Relaxed structures from a DFT study of the reaction N-H* + SiH(NMe2)3 → N-SiH(NMe2)2* + HNMe2 (first ligand exchange) on β-Si3N4(0001) with 6.0 NH2 and 6.0 NH per nm²

They can include metastable forms and reference structures, such as a clean host or a free molecule. Learned potentials proposed many of the starting structures, and made any amorphous part.

A molecule (C6H19N3Si), relaxed in r2SCAN+rVV10:
29
C6H19N3Si
Si -0.467 -0.492 -0.138
H -1.546 -1.49 -0.389
C 0.425 -1.198 -2.635
N 0.767 -0.809 -1.283
C 2.141 -0.378 -1.149
H 0.527 -0.365 -3.345
H -0.607 -1.551 -2.678
H 1.075 -2.011 -2.983
H 2.342 -0.069 -0.124
H 2.373 0.468 -1.814
H 2.835 -1.19 -1.406
C 1.119 -1.722 1.776
N 0.287 -0.596 1.402
C -0.153 0.178 2.542
H 1.408 -2.29 0.891
H 0.599 -2.402 2.465
H 2.035 -1.385 2.278
H -0.728 -0.429 3.257
H -0.782 1.006 2.218
H 0.706 0.595 3.085
C -0.487 2.249 -0.392
N -1.251 1.024 -0.309
C -2.657 1.233 -0.052
H 0.556 2.03 -0.627
H -0.507 2.821 0.549
H -0.88 2.902 -1.181
H -3.111 1.852 -0.837
H -3.184 0.279 -0.029
H -2.836 1.742 0.908

A slab (C6H64N72Si46), relaxed in r2SCAN+rVV10 with the first 60 atoms held:
188
Lattice="13.1581 0 0 -6.5791 11.3953 0 0 0 27.5" pbc="T T F"
H 10.907 0.976 6
H 6.859 1.361 6
H 1.971 1.461 6
H 4.328 4.775 6
H 0.28 5.159 6
H 8.55 5.26 6
H -2.251 8.573 6
H 6.859 8.958 6
H 1.971 9.058 6
H 4.546 1.866 6.36
H -0.657 2.727 6.36
H 9.269 3.005 6.359
H -2.033 5.664 6.36
H 5.922 6.525 6.36
H 2.689 6.803 6.359
H 4.546 9.463 6.36
H -0.657 10.323 6.36
H -3.89 10.602 6.359
N 8.772 0 7.197
Si 10.487 0.212 7.197
Si 7.731 1.379 7.197
Si 1.52 2.207 7.197
N -0.203 2.392 7.197
N 4.609 2.426 7.197
N 8.752 2.779 7.197
N 2.193 3.798 7.197
Si 3.908 4.011 7.197
Si 1.152 5.177 7.197
Si 8.099 6.006 7.197
N -1.97 6.225 7.197
N 6.376 6.191 7.197
N 2.173 6.577 7.197
N -4.386 7.597 7.197
Si -2.672 7.809 7.197
Si 7.731 8.975 7.197
Si 1.52 9.804 7.197
N -0.203 9.989 7.197
N 4.609 10.023 7.197
N -4.406 10.375 7.197
N 4.386 0 8.649
N 10.985 1.02 8.649
N 1.97 1.372 8.649
N 6.783 1.406 8.649
Si 5.059 1.591 8.649
Si -1.152 2.42 8.649
Si 9.251 3.586 8.649
N -2.193 3.799 8.649
N 4.406 4.818 8.649
N 0.203 5.205 8.649
N 8.549 5.171 8.649
Si -1.52 5.389 8.649
Si 5.427 6.218 8.649
Si 2.672 7.384 8.649
N 4.386 7.597 8.649
N -2.173 8.617 8.649
N 1.97 8.969 8.649
N 6.782 9.003 8.649
Si 5.059 9.188 8.649
Si -1.152 10.017 8.649
Si -3.908 11.183 8.649
N 8.772 0 10.131
Si 10.493 0.201 10.101
Si 7.739 1.391 10.102
Si 1.507 2.208 10.101
N -0.218 2.393 10.093
N 4.617 2.412 10.095
N 8.76 2.793 10.095
N 2.193 3.799 10.131
Si 3.914 3.998 10.102
Si 1.159 5.189 10.101
Si 8.085 6.007 10.102
N -1.961 6.212 10.095
N 6.359 6.19 10.095
N 2.18 6.591 10.095
N -4.386 7.597 10.131
Si -2.665 7.797 10.101
Si 7.738 8.987 10.101
Si 1.506 9.805 10.101
N -0.219 9.988 10.096
N 4.616 10.011 10.093
N -4.398 10.388 10.094
N 10.99 1.008 11.553
N 1.956 1.374 11.553
N 6.796 1.421 11.557
Si 5.076 1.585 11.556
Si -1.161 2.412 11.555
Si 9.248 3.604 11.556
N 4.412 4.8 11.557
N 0.216 5.217 11.555
N 8.53 5.175 11.557
Si -1.504 5.39 11.56
Si 5.414 6.207 11.556
Si 2.663 7.398 11.56
N -2.169 8.601 11.555
N 1.954 8.974 11.555
N 6.79 9.014 11.553
Si 5.071 9.185 11.555
Si -1.159 10.003 11.56
Si -3.911 11.195 11.555
N -2.191 3.802 11.652
N 4.382 7.597 11.652
N -2.191 11.392 11.652
N -0.154 2.414 12.936
N 4.567 2.448 12.94
N 8.754 2.732 12.941
N 6.416 6.215 12.941
N -2.021 6.258 12.943
N 2.17 6.516 12.943
N -0.149 10.016 12.943
N 4.566 10.055 12.935
N -4.412 10.322 12.936
Si 10.481 0.233 13.017
Si 7.726 1.369 13.018
Si 1.54 2.202 13.017
Si 3.901 4.02 13.018
Si 1.145 5.147 13.017
Si 8.111 6.006 13.018
Si -2.694 7.83 13.017
Si 7.716 8.96 13.016
Si 1.55 9.814 13.016
N 8.777 0.01 13.179
N 2.198 3.79 13.179
N 8.762 7.596 13.178
H 4.144 1.815 13.619
H 9.513 2.682 13.62
H -0.484 3.102 13.614
H -2.444 5.623 13.619
H 2.933 6.465 13.618
H 6.08 6.899 13.619
H 4.135 9.425 13.613
H -3.652 10.264 13.614
H -0.487 10.703 13.618
N 10.919 1.135 14.427
N 6.728 1.298 14.431
N 2.103 1.371 14.426
N 4.339 4.92 14.43
N 0.124 5.043 14.407
N 8.674 5.18 14.431
N -2.275 8.766 14.406
N 6.714 8.888 14.425
N 2.152 8.981 14.403
H -0.537 5.797 14.529
H 1.833 8.031 14.523
H -1.292 8.962 14.528
H 1.791 0.419 14.557
H 11.899 1.343 14.556
H 6.056 2.042 14.556
H 8.365 4.226 14.561
H 5.319 5.132 14.553
H 6.046 9.634 14.555
H 10.494 0.8 15.28
H 7.237 1.112 15.284
H 2.028 1.907 15.28
H 3.928 4.568 15.285
H 0.6 4.851 15.278
H 8.583 5.716 15.283
H -2.678 8.449 15.278
H 7.215 8.684 15.278
H 2.084 9.484 15.278
H -0.001 7.602 15.673
H -0.086 10.17 16.126
H -2.13 6.225 16.223
H 2.277 6.398 16.166
H 3.558 7.477 16.708
H -1.624 10.749 16.759
H -1.842 4.618 16.885
C 2.681 6.909 17.044
C -0.674 10.278 17.042
C -1.896 5.683 17.143
Si 0.036 7.63 17.15
N 1.678 7.778 17.624
N -0.644 6.155 17.7
N -0.886 8.984 17.658
H -0.137 10.972 17.707
H -2.738 5.82 17.839
H 3.025 6.141 17.753
H 3.003 9.173 18.476
H -2.681 9.455 18.649
H -0.118 4.38 18.697
C 2.144 8.548 18.753
C -0.226 5.455 18.891
C -1.692 9.024 18.854
H 1.348 9.202 19.113
H 0.738 5.837 19.23
H -1.836 8.014 19.242
H 2.464 7.909 19.591
H -1.232 9.632 19.649
H -0.945 5.565 19.718

A slab (C6H64N72Si46), relaxed in r2SCAN+rVV10 with the first 60 atoms held:
188
Lattice="13.1581 0 0 -6.5791 11.3953 0 0 0 27.5" pbc="T T F"
H 10.907 0.976 6
H 6.859 1.361 6
H 1.971 1.461 6
H 4.328 4.775 6
H 0.28 5.159 6
H 8.55 5.26 6
H -2.251 8.573 6
H 6.859 8.958 6
H 1.971 9.058 6
H 4.546 1.866 6.36
H -0.657 2.727 6.36
H 9.269 3.005 6.359
H -2.033 5.664 6.36
H 5.922 6.525 6.36
H 2.689 6.803 6.359
H 4.546 9.463 6.36
H -0.657 10.323 6.36
H -3.89 10.602 6.359
N 8.772 0 7.197
Si 10.487 0.212 7.197
Si 7.731 1.379 7.197
Si 1.52 2.207 7.197
N -0.203 2.392 7.197
N 4.609 2.426 7.197
N 8.752 2.779 7.197
N 2.193 3.798 7.197
Si 3.908 4.011 7.197
Si 1.152 5.177 7.197
Si 8.099 6.006 7.197
N -1.97 6.225 7.197
N 6.376 6.191 7.197
N 2.173 6.577 7.197
N -4.386 7.597 7.197
Si -2.672 7.809 7.197
Si 7.731 8.975 7.197
Si 1.52 9.804 7.197
N -0.203 9.989 7.197
N 4.609 10.023 7.197
N -4.406 10.375 7.197
N 4.386 0 8.649
N 10.985 1.02 8.649
N 1.97 1.372 8.649
N 6.783 1.406 8.649
Si 5.059 1.591 8.649
Si -1.152 2.42 8.649
Si 9.251 3.586 8.649
N -2.193 3.799 8.649
N 4.406 4.818 8.649
N 0.203 5.205 8.649
N 8.549 5.171 8.649
Si -1.52 5.389 8.649
Si 5.427 6.218 8.649
Si 2.672 7.384 8.649
N 4.386 7.597 8.649
N -2.173 8.617 8.649
N 1.97 8.969 8.649
N 6.782 9.003 8.649
Si 5.059 9.188 8.649
Si -1.152 10.017 8.649
Si -3.908 11.183 8.649
N 8.772 0 10.131
Si 10.493 0.201 10.102
Si 7.738 1.391 10.102
Si 1.506 2.207 10.102
N -0.22 2.391 10.095
N 4.617 2.412 10.095
N 8.76 2.792 10.094
N 2.193 3.798 10.133
Si 3.914 3.998 10.102
Si 1.159 5.188 10.101
Si 8.085 6.006 10.102
N -1.962 6.212 10.095
N 6.36 6.189 10.095
N 2.181 6.589 10.093
N -4.386 7.597 10.13
Si -2.665 7.798 10.102
Si 7.738 8.987 10.102
Si 1.506 9.804 10.101
N -0.219 9.988 10.094
N 4.618 10.01 10.094
N -4.398 10.389 10.095
N 10.987 1.003 11.558
N 1.951 1.375 11.556
N 6.797 1.421 11.556
Si 5.077 1.585 11.556
Si -1.165 2.408 11.556
Si 9.247 3.602 11.556
N -2.193 3.801 11.649
N 4.41 4.801 11.557
N 0.215 5.218 11.556
N 8.531 5.175 11.557
Si -1.504 5.387 11.557
Si 5.416 6.207 11.557
Si 2.669 7.399 11.553
N 4.387 7.597 11.648
N -2.17 8.6 11.556
N 1.955 8.972 11.553
N 6.794 9.017 11.556
Si 5.074 9.185 11.557
Si -1.16 10.003 11.557
Si -3.911 11.197 11.556
N -2.191 11.393 11.652
N -0.159 2.419 12.938
N 4.553 2.451 12.932
N 8.757 2.724 12.936
N 6.421 6.216 12.939
N -2.014 6.255 12.94
N 2.181 6.513 12.931
N -0.152 10.009 12.937
N 4.561 10.051 12.939
N -4.407 10.323 12.939
Si 10.474 0.228 13.022
Si 7.723 1.365 13.022
Si 1.534 2.207 13.018
Si 3.894 4.024 13.018
Si 1.144 5.159 13.017
Si 8.116 6.007 13.02
Si -2.684 7.826 13.019
Si 7.721 8.96 13.019
Si 1.543 9.8 13.02
N 8.769 -0.001 13.195
N 2.19 3.795 13.186
N 8.77 7.597 13.183
H 4.146 1.818 13.619
H 9.509 2.684 13.622
H -0.503 3.09 13.624
H -2.425 5.622 13.625
H 2.938 6.469 13.613
H 6.082 6.895 13.62
H 4.134 9.418 13.617
H -3.65 10.275 13.619
H -0.496 10.681 13.622
N 10.916 1.129 14.431
N 6.705 1.326 14.408
N 2.088 1.374 14.43
N 4.339 4.919 14.43
N 0.145 5.099 14.429
N 8.678 5.176 14.429
N -2.255 8.735 14.426
N 2.132 8.946 14.403
N 6.722 8.888 14.428
H 6.043 2.076 14.534
H 1.819 7.989 14.498
H 1.763 0.426 14.563
H 11.897 1.323 14.571
H 8.366 4.225 14.565
H 5.32 5.127 14.553
H -0.509 5.856 14.562
H -1.276 8.925 14.59
H 6.049 9.628 14.565
H 10.479 0.803 15.282
H 7.108 1.026 15.282
H 2.012 1.914 15.281
H 3.923 4.582 15.288
H 0.646 4.888 15.281
H 8.615 5.713 15.283
H -2.71 8.433 15.277
H 7.217 8.669 15.282
H 2.021 9.446 15.274
H 4.42 0.116 15.802
H -0.053 10.186 15.786
H 2.058 11.363 16.501
H 4.417 1.682 16.618
H -1.283 6.858 16.676
C 4.362 0.597 16.781
H 0.366 7.478 16.851
H 3.371 0.377 17.209
Si -0.266 10.119 17.25
H 3.281 10.371 17.31
C -0.599 7.387 17.355
C 2.345 10.927 17.463
N 5.443 0.148 17.634
H -3.164 8.198 17.614
N -1.11 8.697 17.706
N 1.297 10.059 17.954
H 9.137 0.362 18.153
H -0.458 6.754 18.243
C -2.43 8.67 18.288
H -2.769 9.683 18.501
H 5.531 1.867 18.837
C 5.473 0.775 18.936
H 2.52 8.76 19.071
H -2.446 8.098 19.226
C 1.63 9.391 19.192
H 6.348 0.439 19.495
H 4.577 0.549 19.536
H 0.801 8.758 19.508
H 1.844 10.105 20.002

A slab (C6H64N72Si46), relaxed in r2SCAN+rVV10 with the first 60 atoms held:
188
Lattice="13.1581 0 0 -6.5791 11.3953 0 0 0 27.5" pbc="T T F"
H 10.907 0.976 6
H 6.859 1.361 6
H 1.971 1.461 6
H 4.328 4.775 6
H 0.28 5.159 6
H 8.55 5.26 6
H -2.251 8.573 6
H 6.859 8.958 6
H 1.971 9.058 6
H 4.546 1.866 6.36
H -0.657 2.727 6.36
H 9.269 3.005 6.359
H -2.033 5.664 6.36
H 5.922 6.525 6.36
H 2.689 6.803 6.359
H 4.546 9.463 6.36
H -0.657 10.323 6.36
H -3.89 10.602 6.359
N 8.772 0 7.197
Si 10.487 0.212 7.197
Si 7.731 1.379 7.197
Si 1.52 2.207 7.197
N -0.203 2.392 7.197
N 4.609 2.426 7.197
N 8.752 2.779 7.197
N 2.193 3.798 7.197
Si 3.908 4.011 7.197
Si 1.152 5.177 7.197
Si 8.099 6.006 7.197
N -1.97 6.225 7.197
N 6.376 6.191 7.197
N 2.173 6.577 7.197
N -4.386 7.597 7.197
Si -2.672 7.809 7.197
Si 7.731 8.975 7.197
Si 1.52 9.804 7.197
N -0.203 9.989 7.197
N 4.609 10.023 7.197
N -4.406 10.375 7.197
N 4.386 0 8.649
N 10.985 1.02 8.649
N 1.97 1.372 8.649
N 6.783 1.406 8.649
Si 5.059 1.591 8.649
Si -1.152 2.42 8.649
Si 9.251 3.586 8.649
N -2.193 3.799 8.649
N 4.406 4.818 8.649
N 0.203 5.205 8.649
N 8.549 5.171 8.649
Si -1.52 5.389 8.649
Si 5.427 6.218 8.649
Si 2.672 7.384 8.649
N 4.386 7.597 8.649
N -2.173 8.617 8.649
N 1.97 8.969 8.649
N 6.782 9.003 8.649
Si 5.059 9.188 8.649
Si -1.152 10.017 8.649
Si -3.908 11.183 8.649
N 8.772 0 10.13
Si 10.493 0.2 10.101
Si 7.738 1.391 10.101
Si 1.506 2.208 10.102
N -0.219 2.392 10.094
N 4.616 2.414 10.093
N 8.76 2.793 10.095
N 2.193 3.798 10.132
Si 3.914 3.999 10.102
Si 1.159 5.189 10.102
Si 8.085 6.006 10.103
N -1.962 6.212 10.095
N 6.36 6.189 10.095
N 2.181 6.59 10.094
N -4.386 7.597 10.133
Si -2.665 7.797 10.102
Si 7.738 8.987 10.102
Si 1.506 9.805 10.102
N -0.219 9.989 10.095
N 4.618 10.01 10.095
N -4.399 10.389 10.095
N 4.386 0.001 11.647
N 10.992 1.002 11.555
N 1.951 1.376 11.557
N 6.794 1.423 11.554
Si 5.075 1.588 11.554
Si -1.163 2.409 11.555
Si 9.247 3.601 11.557
N -2.193 3.799 11.648
N 4.411 4.801 11.557
N 0.216 5.219 11.557
N 8.531 5.174 11.558
Si -1.504 5.385 11.556
Si 5.416 6.206 11.556
Si 2.667 7.4 11.556
N 4.386 7.596 11.648
N -2.167 8.599 11.558
N 1.95 8.972 11.556
N 6.795 9.017 11.557
Si 5.074 9.182 11.556
Si -1.163 10.006 11.557
Si -3.911 11.199 11.555
N -0.157 2.425 12.936
N 4.555 2.451 12.934
N 8.758 2.723 12.94
N -2.017 6.249 12.939
N 6.422 6.221 12.938
N 2.177 6.52 12.937
N -0.159 10.021 12.939
N 4.557 10.044 12.937
N -4.401 10.321 12.937
Si 10.476 0.225 13.016
Si 7.723 1.363 13.018
Si 1.536 2.209 13.019
Si 3.896 4.025 13.019
Si 1.144 5.161 13.02
Si 8.116 6.008 13.021
Si -2.68 7.824 13.021
Si 7.726 8.96 13.018
Si 1.536 9.805 13.02
N 8.771 0 13.175
N 2.192 3.798 13.187
N -4.385 7.597 13.188
H 4.141 1.817 13.617
H 9.516 2.675 13.62
H -0.498 3.101 13.618
H -2.429 5.616 13.623
H 2.932 6.479 13.62
H 6.078 6.893 13.623
H 4.134 9.413 13.619
H -3.645 10.279 13.62
H -0.495 10.705 13.618
N 10.936 1.117 14.425
N 6.71 1.307 14.418
N 2.092 1.374 14.428
N 4.341 4.923 14.429
N 0.144 5.095 14.429
N 8.671 5.172 14.431
N -2.235 8.723 14.431
N 6.723 8.906 14.427
N 2.091 8.965 14.424
H 11.921 1.321 14.521
H 6.043 2.058 14.527
H 1.778 8.01 14.536
H 6.06 9.661 14.536
H 1.78 0.423 14.559
H 8.351 4.222 14.557
H 5.322 5.121 14.562
H -0.519 5.844 14.567
H -1.255 8.932 14.558
H 10.561 0.717 15.276
H 7.214 1.128 15.277
H 2.026 1.908 15.284
H 3.912 4.593 15.282
H 0.64 4.875 15.281
H 8.591 5.705 15.287
H -2.658 8.392 15.287
H 7.225 8.728 15.287
H 1.99 9.488 15.284
H 8.664 0.096 16.042
H 9.081 2.421 16.287
H 4.812 9.031 16.453
H -0.104 10.645 16.552
H 5.824 11.278 16.934
H 3.333 8.587 17.306
H -0.338 9.04 17.258
C 9.146 2.642 17.354
C 4.264 9.145 17.398
H 10.119 3.127 17.528
C -0.042 10.074 17.482
Si 2.45 11.253 17.462
H 8.364 3.372 17.602
N 3.992 10.539 17.706
C 5.204 11.322 17.843
H 11.541 0.972 18.037
N 1.304 10.11 18.02
N 8.993 1.433 18.136
H 4.866 8.685 18.193
H -0.78 10.488 18.182
H 5.816 10.951 18.676
H 1.213 8.265 19.03
C 1.458 9.318 19.221
C 9.094 1.644 19.563
H 2.487 9.368 19.578
H 10.084 2.021 19.861
H 8.348 2.373 19.904
H 0.797 9.666 20.029
H 8.917 0.71 20.1

A slab (C6H64N72Si46), relaxed in r2SCAN+rVV10 with the first 60 atoms held:
188
Lattice="13.1581 0 0 -6.5791 11.3953 0 0 0 27.5" pbc="T T F"
H 10.907 0.976 6
H 6.859 1.361 6
H 1.971 1.461 6
H 4.328 4.775 6
H 0.28 5.159 6
H 8.55 5.26 6
H -2.251 8.573 6
H 6.859 8.958 6
H 1.971 9.058 6
H 4.546 1.866 6.36
H -0.657 2.727 6.36
H 9.268 3.005 6.359
H -2.033 5.664 6.36
H 5.922 6.525 6.36
H 2.69 6.803 6.359
H 4.546 9.463 6.36
H -0.657 10.323 6.36
H -3.89 10.602 6.359
N 8.772 0 7.197
Si 10.487 0.212 7.197
Si 7.731 1.378 7.197
Si 1.52 2.207 7.197
N -0.203 2.392 7.197
N 4.609 2.426 7.197
N 8.752 2.779 7.197
N 2.193 3.798 7.197
Si 3.908 4.011 7.197
Si 1.152 5.177 7.197
Si 8.099 6.006 7.197
N -1.97 6.225 7.197
N 6.376 6.19 7.197
N 2.173 6.577 7.197
N -4.386 7.597 7.197
Si -2.672 7.809 7.197
Si 7.731 8.975 7.197
Si 1.52 9.804 7.197
N -0.203 9.989 7.197
N 4.609 10.023 7.197
N -4.406 10.375 7.197
N 4.386 0 8.649
N 10.985 1.02 8.649
N 1.97 1.372 8.649
N 6.782 1.406 8.649
Si 5.059 1.591 8.649
Si -1.152 2.42 8.649
Si 9.251 3.586 8.649
N -2.193 3.798 8.649
N 4.406 4.818 8.649
N 0.203 5.205 8.649
N 8.549 5.171 8.649
Si -1.52 5.39 8.649
Si 5.427 6.218 8.649
Si 2.672 7.384 8.649
N 4.386 7.597 8.649
N -2.173 8.617 8.649
N 1.97 8.969 8.649
N 6.782 9.003 8.649
Si 5.059 9.188 8.649
Si -1.152 10.017 8.649
Si -3.908 11.183 8.649
N 8.772 0 10.132
Si 10.493 0.2 10.102
Si 7.738 1.39 10.102
Si 1.506 2.208 10.102
N -0.218 2.391 10.094
N 4.617 2.413 10.095
N 8.759 2.792 10.094
N 2.193 3.798 10.133
Si 3.914 3.998 10.102
Si 1.159 5.189 10.102
Si 8.085 6.006 10.102
N -1.962 6.211 10.095
N 6.36 6.191 10.095
N 2.181 6.591 10.095
N -4.386 7.597 10.132
Si -2.665 7.797 10.102
Si 7.737 8.987 10.103
Si 1.505 9.805 10.103
N -0.22 9.989 10.095
N 4.617 10.01 10.095
N -4.399 10.389 10.095
N 10.99 1.002 11.554
N 1.953 1.375 11.556
N 6.795 1.421 11.557
Si 5.076 1.587 11.557
Si -1.163 2.407 11.555
Si 9.246 3.601 11.555
N -2.193 3.797 11.647
N 4.411 4.802 11.557
N 0.215 5.218 11.556
N 8.53 5.174 11.556
Si -1.504 5.384 11.555
Si 5.415 6.208 11.556
Si 2.666 7.402 11.557
N -2.168 8.599 11.557
N 1.95 8.974 11.557
N 6.794 9.017 11.557
Si 5.073 9.186 11.558
Si -1.162 10.005 11.558
Si -3.911 11.198 11.557
N 4.386 0 11.651
N 4.385 7.599 11.65
N -0.154 2.421 12.934
N 4.559 2.453 12.937
N 8.755 2.727 12.937
N -2.021 6.247 12.937
N 6.419 6.218 12.939
N 2.177 6.517 12.934
N -0.156 10.02 12.94
N 4.563 10.053 12.941
N -4.404 10.32 12.939
Si 10.477 0.231 13.021
Si 7.724 1.366 13.022
Si 1.539 2.208 13.019
Si 3.897 4.026 13.019
Si 1.144 5.159 13.018
Si 8.113 6.005 13.02
Si -2.685 7.82 13.016
Si 7.722 8.959 13.02
Si 1.54 9.806 13.025
N 8.773 0.003 13.188
N 2.193 3.797 13.187
N 8.769 7.595 13.185
H 4.147 1.819 13.621
H 9.516 2.681 13.615
H -0.498 3.093 13.619
H -2.438 5.613 13.618
H 2.932 6.476 13.618
H 6.079 6.894 13.622
H 4.138 9.42 13.618
H -3.647 10.274 13.62
H -0.492 10.705 13.617
N 10.921 1.145 14.413
N 6.719 1.313 14.425
N 2.098 1.374 14.429
N 4.34 4.923 14.431
N 0.144 5.095 14.428
N 8.673 5.174 14.429
N -2.236 8.72 14.422
N 6.72 8.893 14.43
N 2.1 8.961 14.417
H 6.058 2.068 14.543
H 1.794 8.005 14.532
H -1.252 8.922 14.531
H 1.781 0.423 14.557
H 11.896 1.347 14.572
H 8.363 4.222 14.563
H 5.322 5.124 14.561
H -0.524 5.842 14.557
H 6.053 9.642 14.555
H 10.423 0.923 15.262
H 7.204 1.104 15.288
H 2.017 1.908 15.283
H 3.914 4.587 15.284
H 0.642 4.891 15.283
H 8.605 5.711 15.283
H -2.641 8.379 15.283
H 7.222 8.697 15.285
H 2.092 9.47 15.294
H -1.128 10.869 16
H 0.113 9.652 16.318
H 4.036 8.813 16.491
H 4.288 10.551 16.649
H 9.129 0.864 16.69
C -0.568 10.359 16.792
C 3.899 9.669 17.162
H 5.371 1.494 17.303
H 1.938 7.813 17.44
H -1.289 9.792 17.399
N 2.489 9.844 17.481
N 0.161 11.311 17.611
Si 8.446 0.036 17.722
C 5.871 0.958 18.122
C 1.932 8.67 18.127
H 4.505 9.5 18.064
H 10.052 2.295 18.262
H 0.902 8.852 18.434
H 6.44 1.679 18.709
H 5.086 0.534 18.763
H 2.509 8.383 19.018
N 8.82 0.871 19.171
C 9.682 2.028 19.252
H 9.146 2.897 19.66
H 10.548 1.843 19.901
H 1.067 10.975 20.328
C 8.292 0.452 20.451
H 7.693 1.246 20.919
H 9.094 0.187 21.152

A slab (C4H57N71Si46), relaxed in r2SCAN+rVV10 with the first 60 atoms held:
178
Lattice="13.1581 0 0 -6.5791 11.3953 0 0 0 27.5" pbc="T T F"
H 10.907 0.976 6
H 6.859 1.361 6
H 1.971 1.461 6
H 4.328 4.775 6
H 0.28 5.159 6
H 8.55 5.26 6
H -2.251 8.573 6
H 6.859 8.958 6
H 1.971 9.058 6
H 4.546 1.866 6.36
H -0.657 2.727 6.36
H 9.269 3.005 6.359
H -2.033 5.664 6.36
H 5.922 6.525 6.36
H 2.689 6.803 6.359
H 4.546 9.463 6.36
H -0.657 10.323 6.36
H -3.89 10.602 6.359
N 8.772 0 7.197
Si 10.487 0.212 7.197
Si 7.731 1.379 7.197
Si 1.52 2.207 7.197
N -0.203 2.392 7.197
N 4.609 2.426 7.197
N 8.752 2.779 7.197
N 2.193 3.798 7.197
Si 3.908 4.011 7.197
Si 1.152 5.177 7.197
Si 8.099 6.006 7.197
N -1.97 6.225 7.197
N 6.376 6.191 7.197
N 2.173 6.577 7.197
N -4.386 7.597 7.197
Si -2.672 7.809 7.197
Si 7.731 8.975 7.197
Si 1.52 9.804 7.197
N -0.203 9.989 7.197
N 4.609 10.023 7.197
N -4.406 10.375 7.197
N 4.386 0 8.649
N 10.985 1.02 8.649
N 1.97 1.372 8.649
N 6.783 1.406 8.649
Si 5.059 1.591 8.649
Si -1.152 2.42 8.649
Si 9.251 3.586 8.649
N -2.193 3.799 8.649
N 4.406 4.818 8.649
N 0.203 5.205 8.649
N 8.549 5.171 8.649
Si -1.52 5.389 8.649
Si 5.427 6.218 8.649
Si 2.672 7.384 8.649
N 4.386 7.597 8.649
N -2.173 8.617 8.649
N 1.97 8.969 8.649
N 6.782 9.003 8.649
Si 5.059 9.188 8.649
Si -1.152 10.017 8.649
Si -3.908 11.183 8.649
Si 10.492 0.201 10.101
Si 7.739 1.389 10.101
Si 1.506 2.208 10.102
N -0.218 2.394 10.093
N 4.617 2.413 10.094
N 8.761 2.792 10.094
N 2.192 3.8 10.132
Si 3.914 3.998 10.1
Si 1.158 5.19 10.103
Si 8.085 6.006 10.102
N -1.962 6.211 10.095
N 6.36 6.192 10.095
N 2.18 6.593 10.097
N -4.387 7.597 10.131
Si -2.666 7.797 10.1
Si 7.738 8.987 10.102
Si 1.506 9.803 10.107
N -0.219 9.985 10.094
N 4.616 10.009 10.095
N -4.4 10.389 10.094
N 2.194 11.393 10.131
N 10.99 1.005 11.552
N 1.953 1.376 11.555
N 6.797 1.416 11.551
Si 5.079 1.583 11.553
Si -1.163 2.411 11.554
Si 9.243 3.6 11.557
N 10.963 3.799 11.649
N 4.41 4.802 11.554
N 0.216 5.223 11.559
N 8.529 5.175 11.556
Si -1.506 5.386 11.557
Si 5.415 6.207 11.555
Si 2.666 7.403 11.559
N -2.17 8.598 11.554
N 1.947 8.973 11.57
N 6.793 9.016 11.556
Si 5.074 9.186 11.557
Si -1.165 10.004 11.553
Si -3.913 11.198 11.556
N -2.194 11.393 11.645
N 4.385 7.599 11.654
N -0.151 2.431 12.931
N 4.568 2.449 12.932
N 8.742 2.729 12.939
N 6.419 6.218 12.938
N -2.022 6.25 12.938
N 2.184 6.52 12.945
N -0.162 10.022 12.935
N 4.563 10.06 12.937
N -4.408 10.321 12.938
Si 10.475 0.241 13.019
Si 7.716 1.365 13.023
Si 1.542 2.21 13.018
Si 3.904 4.016 13.013
Si 1.146 5.158 13.021
Si 8.113 6.004 13.02
Si -2.689 7.822 13.014
Si 7.72 8.96 13.019
Si 1.53 9.815 13.035
N 8.773 0.002 13.184
N 2.199 3.8 13.184
N 8.766 7.595 13.183
H 4.18 1.817 13.63
H 9.496 2.68 13.625
H -0.492 3.107 13.614
H -2.439 5.617 13.62
H 2.967 6.428 13.592
H 6.078 6.891 13.622
H 4.212 9.426 13.649
H -3.651 10.274 13.619
H -0.506 10.707 13.609
N 10.918 1.171 14.404
N 6.728 1.267 14.424
N 2.096 1.375 14.428
N 4.357 4.911 14.421
N 0.146 5.096 14.429
N 8.673 5.176 14.429
H 1.729 7.981 14.423
N -2.244 8.734 14.413
N 6.719 8.895 14.432
H 11.9 1.38 14.516
H 5.342 5.101 14.547
H -1.264 8.956 14.509
N 1.96 8.97 14.485
H 1.782 0.424 14.554
H 8.37 4.223 14.569
H -0.521 5.845 14.553
H 6.094 9.672 14.593
H 6.092 2.008 14.666
H 7.149 0.8 15.217
H 10.518 0.819 15.263
H 2.009 1.906 15.283
H 3.933 4.578 15.275
H 0.65 4.911 15.286
H 8.622 5.713 15.283
H -2.639 8.401 15.281
H 7.22 8.654 15.275
H 3.401 7.008 15.645
H 3.544 10.385 16.043
Si 2.296 9.567 16.052
H -0.399 9.267 16.424
H -0.953 10.945 16.538
C 3.217 7.039 16.717
N 1.136 10.657 16.718
C -0.23 10.218 16.93
H 2.709 6.105 16.998
N 2.421 8.189 17.082
H 4.198 7.04 17.218
H 9.112 0.696 17.335
H 7.436 1.262 17.327
C 8.082 0.398 17.536
H -0.446 10.068 17.998
C 2.264 8.314 18.515
H 7.993 0.183 18.612
H 1.662 9.188 18.761
H 1.757 7.43 18.925
H 3.23 8.406 19.035
